Relaxed structures: P4/mmm TiAl(101) on Fm-3m BaTe(100)

7 cells of TiAl(101) on 4 of BaTe(100), with [10-1] along [011]; the film is strained by +1.1% and +0.6% in the plane and −0.2% along its normal. The learned potential PET-MAD placed the film on the substrate, for up to three pairs of terminations. DFT then relaxed up to 6 Å on each side of the interface, with the rest of the substrate held and the rest of the film rigid, and the same atoms of each slab alone.

The interface (35 Al, 24 Ba, 24 Te and 35 Ti atoms), relaxed in r2SCAN+rVV10:
118
Lattice="4.9642 0 0 0 19.8569 0 0 0 43.2" pbc="T T F"
Te 0.005 0.005 6.703
Te 0.005 4.969 6.703
Te 0.005 9.933 6.703
Te 0.005 14.898 6.703
Ba 2.488 2.485 6.782
Ba 2.488 7.449 6.782
Ba 2.488 12.414 6.782
Ba 2.488 17.378 6.782
Ba 0.006 0.006 10.184
Te 2.486 2.489 10.204
Ba 0.006 4.97 10.184
Te 2.486 7.453 10.204
Ba 0.006 9.934 10.184
Te 2.486 12.417 10.204
Ba 0.006 14.898 10.184
Te 2.486 17.381 10.204
Te 0 0 13.706
Ba 2.482 2.482 13.706
Te 0 4.964 13.706
Ba 2.482 7.446 13.706
Te 0 9.928 13.706
Ba 2.482 12.411 13.706
Te 0 14.893 13.706
Ba 2.482 17.375 13.706
Ba 0 0 17.216
Te 2.482 2.482 17.216
Ba 0 4.964 17.216
Te 2.482 7.446 17.216
Ba 0 9.928 17.216
Te 2.482 12.411 17.216
Ba 0 14.893 17.216
Te 2.482 17.375 17.216
Ba 2.472 2.503 20.739
Te 4.956 4.956 20.674
Ba 2.474 7.445 20.704
Te 4.956 9.941 20.673
Ba 2.471 12.392 20.744
Te 4.951 14.903 20.706
Te 4.951 19.846 20.699
Ba 2.467 17.377 20.751
Ba 4.949 0.038 24.138
Ba 4.958 4.996 24.14
Te 2.486 7.445 24.147
Ba 4.956 9.891 24.132
Ba 4.949 14.859 24.147
Te 2.46 2.557 24.319
Te 2.452 12.325 24.36
Te 2.406 17.385 24.536
Ti 2.61 7.485 27.035
Ti 2.643 1.797 27.143
Ti 2.649 13.175 27.163
Ti 2.663 15.997 27.231
Ti 2.661 18.824 27.231
Al 0.154 0.381 27.335
Al 0.124 3.224 27.318
Ti 2.627 4.623 27.278
Al 0.138 6.057 27.309
Al 0.14 8.914 27.308
Ti 2.631 10.351 27.263
Al 0.123 11.747 27.318
Al 0.156 14.587 27.34
Al 0.121 17.412 27.32
Al 3.529 0.395 29.531
Al 3.527 3.216 29.528
Al 3.529 6.08 29.513
Al 3.529 8.891 29.511
Al 3.527 11.749 29.529
Al 3.528 14.574 29.535
Al 3.529 17.413 29.536
Ti 1.047 1.811 29.569
Ti 1.044 4.647 29.578
Ti 1.058 7.485 29.557
Ti 1.045 10.321 29.576
Ti 1.045 13.156 29.571
Ti 1.044 15.999 29.576
Ti 1.044 18.827 29.575
Al 1.938 0.392 31.854
Ti 4.42 1.811 31.854
Al 1.938 3.229 31.854
Ti 4.42 4.647 31.854
Al 1.938 6.066 31.854
Ti 4.42 7.484 31.854
Al 1.938 8.902 31.854
Ti 4.42 10.321 31.854
Al 1.938 11.739 31.854
Ti 4.42 13.158 31.854
Al 1.938 14.576 31.854
Ti 4.42 15.994 31.854
Al 1.938 17.413 31.854
Ti 4.42 18.831 31.854
Ti 2.82 1.809 34.133
Ti 2.82 4.645 34.133
Ti 2.82 7.482 34.133
Ti 2.82 10.319 34.133
Ti 2.82 13.156 34.133
Ti 2.82 15.992 34.133
Ti 2.82 18.829 34.133
Al 0.339 0.393 34.158
Al 0.339 3.23 34.158
Al 0.339 6.066 34.158
Al 0.339 8.903 34.158
Al 0.339 11.74 34.158
Al 0.339 14.576 34.158
Al 0.339 17.413 34.158
Ti 1.214 1.808 36.4
Ti 1.214 4.645 36.4
Ti 1.214 7.482 36.4
Ti 1.214 10.318 36.4
Ti 1.214 13.155 36.4
Ti 1.214 15.992 36.4
Ti 1.214 18.828 36.4
Al 3.717 0.388 36.52
Al 3.717 3.224 36.52
Al 3.717 6.061 36.52
Al 3.717 8.898 36.52
Al 3.717 11.735 36.52
Al 3.717 14.571 36.52
Al 3.717 17.408 36.52

The strained slab of P4/mmm TiAl(101) alone (35 Al and 35 Ti atoms), relaxed in r2SCAN+rVV10:
70
Lattice="4.9642 0 0 0 19.8569 0 0 0 22.4" pbc="T T F"
Al 0.111 0.393 6.548
Al 0.111 3.23 6.547
Al 0.111 6.066 6.547
Al 0.111 8.903 6.547
Al 0.111 11.74 6.547
Al 0.111 14.576 6.547
Al 0.111 17.413 6.547
Ti 2.609 1.812 6.666
Ti 2.608 4.648 6.666
Ti 2.608 7.485 6.665
Ti 2.608 10.322 6.666
Ti 2.609 13.158 6.666
Ti 2.609 15.995 6.666
Ti 2.609 18.831 6.666
Al 3.513 0.394 8.892
Ti 1.024 1.812 8.905
Al 3.513 3.231 8.892
Ti 1.024 4.649 8.905
Al 3.513 6.067 8.892
Ti 1.024 7.486 8.905
Al 3.513 8.904 8.892
Ti 1.024 10.323 8.905
Al 3.513 11.741 8.892
Ti 1.024 13.159 8.905
Al 3.513 14.577 8.892
Ti 1.024 15.996 8.905
Al 3.513 17.414 8.892
Ti 1.024 18.833 8.905
Al 1.925 0.394 11.199
Ti 4.407 1.813 11.199
Al 1.925 3.231 11.199
Ti 4.407 4.649 11.199
Al 1.925 6.068 11.199
Ti 4.407 7.486 11.199
Al 1.925 8.905 11.199
Ti 4.407 10.323 11.199
Al 1.925 11.741 11.199
Ti 4.407 13.16 11.199
Al 1.925 14.578 11.199
Ti 4.407 15.996 11.199
Al 1.925 17.415 11.199
Ti 4.407 18.833 11.199
Al 0.325 0.395 13.504
Ti 2.806 1.811 13.479
Al 0.325 3.232 13.504
Ti 2.806 4.647 13.479
Al 0.325 6.068 13.504
Ti 2.806 7.484 13.479
Al 0.325 8.905 13.504
Ti 2.806 10.321 13.479
Al 0.325 11.742 13.504
Ti 2.806 13.158 13.479
Al 0.325 14.579 13.504
Ti 2.806 15.994 13.479
Al 0.325 17.415 13.504
Ti 2.806 18.831 13.479
Ti 1.201 1.81 15.745
Ti 1.201 4.647 15.745
Ti 1.201 7.484 15.745
Ti 1.201 10.32 15.745
Ti 1.201 13.157 15.745
Ti 1.201 15.994 15.745
Ti 1.201 18.83 15.745
Al 3.704 0.39 15.866
Al 3.704 3.227 15.866
Al 3.704 6.063 15.866
Al 3.704 8.9 15.866
Al 3.704 11.737 15.866
Al 3.704 14.573 15.866
Al 3.704 17.41 15.866
